Relaxed surfaces of PbCTi3 (Pm-3m)

Miller indices refer to the conventional cell with roughly a = 4.2 Å. A slab's termination, or an adsorbate's site, needn't be the most stable one. Unless it was free, the lattice is the bulk crystal's, which may come from another functional.

A (100) slab (4 C, 4 Pb and 12 Ti atoms), relaxed in LDA with the first 10 atoms held:
20
Lattice="4.187 0 0 0 4.187 0 0 0 29.3545" pbc="T T F"
Pb 0 0 11.537
Ti 2.093 2.093 11.537
Ti 2.093 0 13.63
Ti 0 2.093 13.63
C 2.093 2.093 13.63
Pb 0 0 15.724
Ti 2.093 2.093 15.724
Ti 2.093 0 17.817
Ti 0 2.093 17.817
C 2.093 2.093 17.817
Pb 0 0 7.254
Ti 2.093 2.093 7.449
C 2.093 2.093 9.438
Ti 2.093 0 9.485
Ti 0 2.093 9.485
Pb 0 0 19.884
Ti 2.093 2.093 19.896
Ti 2.093 0 21.833
Ti 0 2.093 21.833
C 2.093 2.093 22.125

A (111) slab (12 C, 12 Pb and 36 Ti atoms), relaxed in LDA:
60
Lattice="5.9213 0 0 0 10.256 0 0 0 29.2042" pbc="T T F"
C 0 10.24 7.694
Pb 0 3.454 8.235
Pb 2.961 8.503 8.257
Ti 1.498 0.851 8.524
Ti 4.423 0.851 8.524
Ti 0 8.497 8.507
Ti 2.961 3.409 8.707
Ti 1.458 6.009 8.682
Ti 4.463 6.009 8.682
C 2.961 1.717 9.733
C 0 6.839 9.788
Pb 0 0.01 10.929
Ti 1.467 2.568 10.971
Ti 4.454 2.568 10.971
Ti 0 5.106 10.986
Pb 2.961 5.133 10.998
Ti 1.492 7.721 10.958
Ti 4.429 7.721 10.958
Ti 2.961 10.253 10.951
C 0 3.411 12.194
C 2.961 8.556 12.175
Ti 0 1.7 13.387
Pb 2.961 1.714 13.372
Ti 1.474 4.27 13.41
Ti 4.447 4.27 13.41
Pb 0 6.836 13.382
Ti 2.961 6.85 13.397
Ti 1.476 9.405 13.376
Ti 4.445 9.405 13.376
C 2.961 5.136 14.602
C 0 10.248 14.602
Ti 1.486 0.858 15.794
Ti 4.435 0.858 15.794
Pb 0 3.414 15.832
Ti 2.961 3.428 15.817
Ti 1.485 5.979 15.828
Ti 4.437 5.979 15.828
Ti 0 8.534 15.807
Pb 2.961 8.548 15.823
C 2.961 1.717 17.01
C 0 6.828 17.029
Ti 2.961 0.022 18.219
Ti 1.493 2.56 18.233
Ti 4.428 2.56 18.233
Ti 1.468 7.663 18.246
Ti 4.453 7.663 18.246
Pb 0 10.251 18.207
Ti 0 5.131 18.253
Pb 2.961 5.118 18.275
C 2.961 8.545 19.417
C 0 3.411 19.471
Ti 0 1.719 20.497
Ti 1.503 9.375 20.522
Ti 4.419 9.375 20.522
Ti 1.462 4.277 20.68
Ti 4.459 4.277 20.68
Ti 2.961 6.887 20.697
Pb 0 6.881 20.947
Pb 2.961 1.674 20.969
C 2.961 5.144 21.51

A (310) slab (8 C, 8 Pb and 24 Ti atoms), relaxed in LDA with the first 15 atoms held:
40
Lattice="4.187 0 0 0 13.2404 0 0 0 25.9544" pbc="T T F"
Ti 2.093 5.958 11.322
Ti 2.093 12.578 11.322
Ti 0 3.972 11.984
C 2.093 3.972 11.984
Pb 0 10.592 11.984
Ti 2.093 1.986 12.646
Ti 2.093 8.606 12.646
Ti 0 0 13.308
C 2.093 0 13.308
Pb 0 6.62 13.308
Ti 2.093 4.634 13.97
Ti 2.093 11.254 13.97
Pb 0 2.648 14.632
Ti 0 9.268 14.632
C 2.093 9.268 14.632
Ti 2.093 11.008 7.597
Pb 0 9.161 7.942
Ti 2.093 0.543 8.832
Ti 2.093 7.271 8.789
Pb 0 5.304 9.224
C 2.093 11.894 9.348
Ti 0 11.854 9.403
Ti 2.093 3.522 10.013
Ti 2.093 9.911 10.025
Pb 0 1.415 10.513
C 2.093 7.923 10.666
Ti 0 7.95 10.713
Ti 2.093 0.688 15.277
Ti 2.093 7.25 15.362
Pb 0 11.912 15.924
C 2.093 5.258 15.994
Ti 0 5.289 16.098
Ti 2.093 3.232 16.536
Ti 2.093 9.824 16.651
Ti 0 1.326 17.116
Pb 0 7.898 17.311
C 2.093 1.378 17.449
Ti 2.093 12.576 17.711
Ti 0 10.505 18.447
C 2.093 10.761 18.542

A (210) slab (6 C, 6 Pb and 18 Ti atoms), relaxed in LDA with the first 13 atoms held:
30
Lattice="4.187 0 0 0 9.3624 0 0 0 25.9349" pbc="T T F"
Ti 2.093 0 11.095
Ti 0 4.681 11.095
C 2.093 4.681 11.095
Ti 2.093 2.809 12.031
Pb 0 7.49 12.031
Ti 0 0.936 12.967
C 2.093 0.936 12.967
Ti 2.093 5.617 12.967
Pb 0 3.745 13.904
Ti 2.093 8.426 13.904
Ti 2.093 1.872 14.84
Ti 0 6.554 14.84
C 2.093 6.554 14.84
Ti 2.093 7.37 7.601
Pb 0 5.594 8.187
Ti 2.093 0.85 8.421
Ti 2.093 3.934 9.226
C 2.093 8.424 9.242
Ti 0 8.425 9.3
Pb 0 1.949 9.994
Ti 2.093 6.56 10.178
Ti 2.093 4.659 15.841
Pb 0 9.358 15.758
Ti 0 2.85 16.732
C 2.093 2.796 16.814
Ti 2.093 7.383 16.764
Ti 2.093 0.866 17.456
Pb 0 5.578 17.68
Ti 0 8.294 18.444
C 2.093 8.553 18.529
